Relaxed structures: Fm-3m BaF2(111) on Pcca BiGaO3(001)

5 cells of BaF2(111) on 3 of BiGaO3(001), with [1-21] along [1-10]; the film is strained by +4.2% and −2.3% in the plane and −0.6% along its normal. The learned potential PET-MAD placed the film on the substrate, for up to three pairs of terminations. DFT then relaxed up to 6 Å on each side of the interface, with the rest of the substrate held and the rest of the film rigid, and the same atoms of each slab alone.

The interface (30 Ba, 24 Bi, 60 F, 24 Ga and 72 O atoms), relaxed in r2SCAN+rVV10:
210
Lattice="5.1431 5.4134 0 -10.2863 5.4134 0 0 0 53.76" pbc="T T F"
O -1.746 3.028 6.866
O -6.889 8.441 6.866
O -1.746 8.442 6.866
Bi -5.417 4.145 7.877
Bi -0.274 4.145 7.877
Bi -5.417 9.559 7.877
Ga -2.434 2.04 8.207
Ga -7.577 7.453 8.207
Ga -2.434 7.453 8.207
O 0.916 2.176 8.524
O -4.228 7.589 8.524
O 0.916 7.589 8.524
O -6.655 5.956 8.796
O -1.512 5.956 8.796
O 3.631 5.956 8.796
O -1.524 3.261 9.492
O -6.667 8.675 9.492
O -1.524 8.675 9.492
O -4.262 4.848 9.987
O 0.881 4.848 9.987
O -4.262 10.261 9.987
Bi -0.081 1.34 10.294
Bi -5.224 6.753 10.294
Bi -0.081 6.754 10.294
Ga -7.834 4.161 10.637
Ga -2.691 4.161 10.637
Ga 2.452 4.161 10.637
O -3.263 2.678 11.651
O 1.88 2.678 11.651
O -6.973 5.403 11.71
O -1.83 5.403 11.71
O 3.313 5.403 11.71
O -3.263 8.092 11.651
Ga -2.572 1.353 12.763
Ga -7.715 6.767 12.763
Ga -2.572 6.767 12.763
Bi -5.143 4.06 13.028
Bi 0 4.06 13.028
Bi -5.143 9.473 13.028
O -1.187 2.194 13.649
O -9.099 5.926 13.649
O -3.956 5.926 13.649
O 1.187 5.926 13.649
O -6.33 7.608 13.649
O -1.187 7.608 13.649
O -3.956 3.219 14.657
O 1.187 3.219 14.657
O -6.33 4.901 14.657
O -1.187 4.901 14.657
O 3.956 4.901 14.657
O -3.956 8.632 14.657
Bi 0 1.353 15.278
Bi -5.143 6.767 15.278
Bi 0 6.767 15.278
Ga -7.715 4.06 15.543
Ga -2.572 4.06 15.543
Ga 2.572 4.06 15.543
O -1.854 2.707 16.623
O -8.432 5.413 16.623
O -3.289 5.413 16.623
O 1.854 5.413 16.623
O -6.997 8.12 16.623
O -1.854 8.12 16.623
Ga -2.572 1.353 17.702
Ga -7.715 6.767 17.702
Ga -2.572 6.767 17.702
Bi -5.143 4.06 17.967
Bi 0 4.06 17.967
Bi -5.143 9.473 17.967
O -3.956 2.194 18.588
O 1.187 2.194 18.588
O -6.33 5.926 18.588
O -1.187 5.926 18.588
O 3.956 5.926 18.588
O -3.956 7.608 18.588
O -1.187 3.219 19.596
O -9.099 4.901 19.596
O -3.956 4.901 19.596
O 1.187 4.901 19.596
O -6.33 8.632 19.596
O -1.187 8.632 19.596
Bi 0 1.353 20.217
Bi -5.143 6.767 20.217
Bi 0 6.767 20.217
Ga -7.715 4.06 20.482
Ga -2.572 4.06 20.482
Ga 2.572 4.06 20.482
O -3.339 8.123 21.524
O -3.309 2.699 21.553
O 1.85 2.716 21.579
O -7.026 5.391 21.586
O -1.909 5.393 21.607
O 3.255 5.415 21.563
Ga -2.464 1.438 22.638
Ga -7.593 6.842 22.633
Ga -2.462 6.895 22.583
Bi -5.055 4.058 22.91
Bi 0.126 4.11 22.944
Bi -5.046 9.56 22.917
O -0.873 2.167 23.239
O -0.894 7.602 23.205
O -6.028 7.602 23.274
O -8.759 5.936 23.768
O 1.554 5.904 23.776
O -3.567 5.998 23.801
O 1.494 3.233 24.412
O -3.639 3.273 24.432
O -3.712 8.675 24.37
O -6.13 5.052 24.565
O 4.22 4.928 24.688
O -0.918 4.872 24.78
Ga -2.723 4.746 25.067
Bi 0.256 1.487 25.214
Ga 2.508 4.543 25.246
Ga -7.811 4.55 25.237
Bi -4.972 6.903 25.18
Bi 0.271 6.844 25.323
O 1.757 5.714 26.426
F -1.936 8.699 26.414
O -3.552 5.556 26.467
O -8.62 5.679 26.455
F 2.995 3.397 26.809
F -1.444 2.681 27.507
F -0.371 6.858 27.8
Ba 4.239 5.585 28.323
Ba 0.337 4.399 28.379
Ba -3.883 3.435 28.475
Ba -6.913 6.489 28.466
Ba -2.836 7.362 28.499
F -5.275 8.577 29.03
F 0.986 1.875 29.166
F -6.61 4.012 29.224
F -1.946 5.005 29.311
F 2.022 6.259 29.352
F -4.63 5.771 29.491
F 4.393 5.461 30.928
F 0.316 4.35 31.014
F -7.02 6.628 31.038
F -3.844 3.249 31.05
F -2.782 7.639 31.123
Ba -5.197 8.365 31.849
Ba 0.918 1.893 31.919
Ba -6.227 4.109 31.857
Ba -2.156 5.143 31.911
Ba 1.97 6.209 31.942
F -1.456 2.649 32.779
F 2.659 3.732 32.779
F -8.656 4.815 32.779
F -4.542 5.897 32.779
F -0.427 6.98 32.779
F 0.951 1.876 34.563
F -6.249 4.042 34.563
F -2.135 5.124 34.563
F 1.98 6.207 34.563
F -5.221 8.372 34.563
Ba -1.453 2.624 35.438
Ba 2.662 3.707 35.438
Ba -8.653 4.789 35.438
Ba -4.538 5.872 35.438
Ba -0.424 6.955 35.438
F -3.856 3.371 36.311
F 0.259 4.454 36.311
F 4.373 5.536 36.311
F -6.942 6.619 36.311
F -2.827 7.702 36.311
F -1.449 2.598 38.096
F 2.666 3.681 38.096
F -8.649 4.763 38.096
F -4.535 5.846 38.096
F -0.42 6.929 38.096
Ba -3.853 3.346 38.97
Ba 0.262 4.428 38.97
Ba 4.376 5.511 38.97
Ba -6.939 6.594 38.97
Ba -2.824 7.676 38.97
F 0.944 1.928 39.843
F -6.256 4.093 39.843
F -2.142 5.176 39.843
F 1.973 6.258 39.843
F -5.227 8.424 39.843
F -3.849 3.32 41.628
F 0.266 4.402 41.628
F 4.38 5.485 41.628
F -6.935 6.568 41.628
F -2.82 7.65 41.628
Ba 0.942 1.911 42.513
Ba -6.259 4.076 42.513
Ba -2.144 5.159 42.513
Ba 1.97 6.241 42.513
Ba -5.23 8.407 42.513
F -1.458 2.665 43.409
F 2.657 3.748 43.409
F -8.658 4.83 43.409
F -4.544 5.913 43.409
F -0.429 6.996 43.409
F 0.95 1.888 45.146
F -6.25 4.053 45.146
F -2.136 5.136 45.146
F 1.979 6.218 45.146
F -5.222 8.383 45.146
Ba -1.455 2.633 46.039
Ba 2.66 3.715 46.039
Ba -8.655 4.798 46.039
Ba -4.541 5.88 46.039
Ba -0.426 6.963 46.039
F -3.853 3.372 46.842
F 0.261 4.455 46.842
F 4.376 5.538 46.842
F -6.939 6.62 46.842
F -2.825 7.703 46.842

The strained slab of Fm-3m BaF2(111) alone (30 Ba and 60 F atoms), relaxed in r2SCAN+rVV10:
90
Lattice="5.1431 5.4134 0 -10.2863 5.4134 0 0 0 33.6" pbc="T T F"
F -1.437 2.602 7.165
F 2.677 3.685 7.164
F -8.639 4.768 7.164
F -4.523 5.853 7.159
F -0.41 6.933 7.167
Ba -3.841 3.338 7.966
Ba 0.274 4.419 7.968
Ba 4.387 5.503 7.968
Ba -6.928 6.582 7.968
Ba -2.815 7.666 7.969
F 0.957 1.921 8.86
F -6.243 4.089 8.859
F -2.132 5.169 8.859
F 1.986 6.252 8.859
F -5.214 8.418 8.86
F -3.838 3.317 10.597
F 0.276 4.4 10.596
F 4.391 5.482 10.598
F -6.922 6.564 10.597
F -2.808 7.646 10.597
Ba 0.957 1.904 11.494
Ba -6.243 4.069 11.494
Ba -2.128 5.151 11.493
Ba 1.985 6.235 11.493
Ba -5.214 8.399 11.493
F -1.446 2.662 12.377
F 2.668 3.745 12.377
F -8.647 4.828 12.377
F -4.532 5.91 12.377
F -0.418 6.993 12.377
F 0.961 1.889 14.162
F -6.239 4.055 14.162
F -2.125 5.137 14.162
F 1.99 6.22 14.162
F -5.211 8.385 14.162
Ba -1.443 2.637 15.036
Ba 2.671 3.72 15.036
Ba -8.643 4.802 15.036
Ba -4.529 5.885 15.036
Ba -0.414 6.968 15.036
F -3.846 3.384 15.909
F 0.268 4.467 15.909
F 4.383 5.55 15.909
F -6.932 6.632 15.909
F -2.818 7.715 15.909
F -1.439 2.611 17.694
F 2.675 3.694 17.694
F -8.64 4.776 17.694
F -4.525 5.859 17.694
F -0.411 6.942 17.694
Ba -3.843 3.359 18.568
Ba 0.271 4.441 18.568
Ba 4.386 5.524 18.568
Ba -6.929 6.607 18.568
Ba -2.814 7.69 18.568
F 0.954 1.941 19.441
F -6.247 4.106 19.441
F -2.132 5.189 19.441
F 1.982 6.271 19.441
F -5.218 8.437 19.441
F -3.839 3.333 21.226
F 0.275 4.415 21.226
F 4.39 5.498 21.226
F -6.925 6.581 21.226
F -2.811 7.664 21.226
Ba 0.951 1.924 22.111
Ba -6.249 4.089 22.111
Ba -2.135 5.172 22.111
Ba 1.98 6.254 22.111
Ba -5.221 8.42 22.111
F -1.448 2.678 23.007
F 2.666 3.761 23.007
F -8.649 4.843 23.007
F -4.534 5.926 23.007
F -0.42 7.009 23.007
F 0.96 1.901 24.744
F -6.241 4.066 24.744
F -2.126 5.149 24.744
F 1.988 6.231 24.744
F -5.212 8.397 24.744
Ba -1.445 2.646 25.638
Ba 2.669 3.728 25.638
Ba -8.646 4.811 25.638
Ba -4.531 5.894 25.638
Ba -0.417 6.976 25.638
F -3.844 3.385 26.441
F 0.271 4.468 26.441
F 4.385 5.551 26.441
F -6.93 6.633 26.441
F -2.815 7.716 26.441
